Relaxed structures: amorphous SiO2/HfO2 with an oxide layer of 75% Sr and 25% U

Each slab has the added oxide between SiO2 below and HfO2 above. Learned potentials melted, quenched and relaxed it. DFT then relaxed only its middle, for up to 12 steps.

A slab (Hf24O108Si24Sr6U2), relaxed in r2SCAN:
164
Lattice="10.5 0 0 0 10.5 0 0 0 30" pbc="T T F"
O 0.847 8.879 5.487
O 0.932 1.259 5.703
O 0.265 6.257 5.814
O 2.784 7.264 5.829
Si 1.23 7.497 6.257
Si 0.783 10.255 6.338
O 1.045 3.868 6.408
O 5.348 8.243 6.439
O 8.918 4.305 6.476
O 4.71 5.647 6.567
Si 10.377 4.962 6.721
Si 4.135 7.156 6.686
Si 1.398 2.364 6.832
O 9.794 10.191 6.934
O 8.168 1.87 7.058
O 2.973 2.084 7.133
O 4.761 0.127 7.224
O 6.418 3.913 7.254
Si 7.937 3.423 7.431
O 7.31 9.97 7.439
O 2.071 10.156 7.356
Si 5.804 9.42 7.507
Si 8.584 0.428 7.681
Si 3.33 0.616 7.763
Si 5.347 4.935 7.883
O 1.03 7.616 7.887
O 0.608 2.029 8.213
O 3.703 7.353 8.245
O 10.328 5.417 8.283
O 4.253 4.157 8.792
O 5.888 6.121 8.905
O 8.192 3.64 9.004
O 5.713 8.797 9.011
Si 0.256 6.779 9.052
O 9.165 0.664 9.203
Si 4.938 7.411 9.302
O 3.46 0.611 9.37
Si 10.452 1.547 9.594
O 9.526 7.649 9.613
O 1.389 6.584 10.209
Si 4.201 3.605 10.348
O 1.068 0.796 10.472
Si 2.63 1.192 10.62
O 9.964 2.716 10.6
O 2.797 2.808 10.592
Si 8.624 3.649 10.551
O 5.352 2.557 10.823
O 4.426 7.414 10.833
O 8.831 5.151 11.077
Si 9.073 8.169 11.119
O 4.287 4.841 11.359
O 9.542 9.603 11.519
O 7.669 7.667 11.59
O 7.707 2.987 11.704
Si 1.42 7.176 11.722
O 1.827 8.726 11.884
O 3.142 0.505 11.977
Si 4.18 6.291 12.047
O 10.244 7.093 12.01
Si 6.293 2.236 12.156
Sr 5.927 9.009 12.341
O 6.758 0.729 12.357
Si 9.642 5.55 12.422
O 2.587 6.362 12.518
O 0.394 4.648 12.612
Sr 9.306 0.964 12.729
Si 2.604 9.747 12.889
O 5.175 6.611 13.205
O 5.743 2.873 13.546
O 3.83 9.177 13.69
O 8.822 5.756 13.842
O 1.459 10.355 13.933
Sr 1.965 4.328 14.237
O 0.442 2.226 14.435
O 0.464 7.281 14.381
Si 1.579 1.215 14.92
O 3.064 1.848 14.944
Sr 6.496 6.058 15.072
Si 9.911 6.236 15.064
O 9.265 10.14 15.052
O 4.229 4.338 15.46
U 5.081 2.703 15.674
O 0.044 4.919 15.711
U 0.022 8.992 15.79
O 5.87 1.024 16.001
O 9.113 7.315 15.995
Sr 9.188 2.929 16.098
Sr 4.105 9.257 16.101
O 6.77 3.9 16.24
O 1.222 0.527 16.352
O 5.996 7.898 16.386
O 1.553 8.097 16.465
O 5.216 2.596 18.048
O 10.431 9.4 18.041
O 7.812 2.434 18.138
O 0.005 2.637 18.129
O 2.51 2.607 18.119
O 7.781 6.011 18.086
O 7.729 9.606 18.122
O 5.303 5.913 18.182
O 2.558 6.019 18.186
O 5.199 9.704 18.225
O 0.095 6.052 18.34
Hf 6.564 7.78 18.261
O 2.508 9.576 18.285
Hf 6.634 4.321 18.428
Hf 6.611 0.762 18.526
Hf 1.416 0.861 18.481
Hf 1.362 4.349 18.614
Hf 1.41 7.729 18.611
Hf 9.19 2.513 19.717
Hf 3.956 2.591 19.7
Hf 4.008 6.039 19.693
Hf 9.138 6.064 19.695
Hf 9.142 9.509 19.678
Hf 3.938 9.563 19.764
O 8.093 4.266 19.885
O 8.081 7.797 19.86
O 8.059 0.767 20.001
O 2.841 0.874 19.957
O 2.823 4.298 20.013
O 2.851 7.772 20.007
O 0.11 0.775 20.057
O 5.381 4.234 20.135
O 5.355 7.802 20.059
O 5.376 0.886 20.155
O 0.117 4.237 20.192
O 0.104 7.874 20.182
O 4.224 2.556 21.828
O 9.471 2.554 21.824
O 4.219 6.048 21.83
O 9.469 6.048 21.831
O 4.223 9.547 21.831
O 9.471 9.545 21.829
O 6.748 2.549 22.02
O 1.497 2.55 22.024
O 1.494 6.049 22.033
O 6.746 6.048 22.027
O 1.497 9.547 22.027
O 6.747 9.548 22.024
Hf 0.385 0.799 22.311
Hf 5.635 0.799 22.313
Hf 0.382 4.299 22.317
Hf 5.631 4.298 22.312
Hf 0.382 7.798 22.32
Hf 5.632 7.796 22.314
Hf 2.969 2.55 23.412
Hf 8.219 2.55 23.408
Hf 2.968 6.048 23.416
Hf 8.217 6.047 23.415
Hf 2.968 9.547 23.415
Hf 8.217 9.547 23.412
O 1.822 0.8 23.838
O 4.262 0.801 23.783
O 7.072 0.801 23.837
O 9.511 0.801 23.778
O 1.819 4.297 23.843
O 4.26 4.298 23.786
O 7.069 4.297 23.837
O 9.511 4.298 23.788
O 1.819 7.801 23.847
O 4.259 7.798 23.785
O 7.069 7.799 23.84
O 9.509 7.799 23.79
